Relaxed surfaces of KCuPtS3 (Cmcm)

Miller indices refer to the conventional cell with roughly a = 3.6 Å, b = 14.2 Å, c = 9.2 Å. A slab's termination, or an adsorbate's site, needn't be the most stable one. Unless it was free, the lattice is the bulk crystal's, which may come from another functional.

A (011) slab (12 Cu, 12 K, 12 Pt and 36 S atoms), relaxed in r2SCAN with the first 24 atoms held:
72
Lattice="7.3279 0 0 0 16.8444 0 0 0 28.2881" pbc="T T F"
Cu 0 1.747 12.52
Cu 3.664 1.747 12.52
S 0 10.225 12.56
S 3.664 10.225 12.56
S 1.832 7.184 12.937
S 5.496 7.184 12.937
S 0 15.164 13.551
S 3.664 15.164 13.551
Pt 0 8.213 14.144
Pt 3.664 8.213 14.144
K 1.832 12.345 14.087
K 5.496 12.345 14.087
Pt 1.832 16.635 14.144
Pt 5.496 16.635 14.144
K 1.832 4.081 14.201
K 5.496 4.081 14.201
S 0 1.261 14.737
S 3.664 1.261 14.737
S 1.832 9.242 15.351
S 5.496 9.242 15.351
S 0 6.2 15.728
S 3.664 6.2 15.728
Cu 0 14.679 15.769
Cu 3.664 14.679 15.769
S 1.832 5.458 7.802
Cu 0.465 3.854 8.233
Cu 3.199 3.854 8.233
S 5.496 4.428 8.56
S 0.005 1.802 8.966
S 3.659 1.802 8.966
S 1.832 9.84 9.606
S 5.496 9.835 9.602
K 3.669 6.839 9.991
K 7.323 6.839 9.991
Pt 5.496 2.727 10.23
Pt 1.832 2.625 10.271
Pt 0.001 11.229 10.303
Pt 3.663 11.229 10.303
K 3.665 15.229 10.316
K 7.327 15.229 10.316
S 1.832 12.691 10.691
S 5.496 12.691 10.69
S 0.024 3.747 11.435
S 3.64 3.747 11.435
S 1.832 0.632 11.733
S 5.496 0.613 11.725
Cu 1.832 9.183 11.771
Cu 5.496 9.184 11.77
Cu 1.832 7.242 16.517
Cu 5.496 7.241 16.518
S 1.832 15.794 16.555
S 5.496 15.813 16.563
S 0.024 12.679 16.853
S 3.64 12.679 16.853
S 1.832 3.735 17.597
S 5.496 3.735 17.598
K 3.665 1.196 17.972
K 7.327 1.196 17.972
Pt 0.001 5.197 17.985
Pt 3.663 5.197 17.985
Pt 1.832 13.8 18.017
Pt 5.496 13.699 18.058
K 3.669 9.587 18.297
K 7.323 9.587 18.297
S 1.832 6.586 18.682
S 5.496 6.59 18.686
S 0.005 14.624 19.322
S 3.659 14.624 19.322
S 5.496 11.997 19.728
Cu 0.465 12.571 20.055
Cu 3.199 12.571 20.055
S 1.832 10.967 20.486
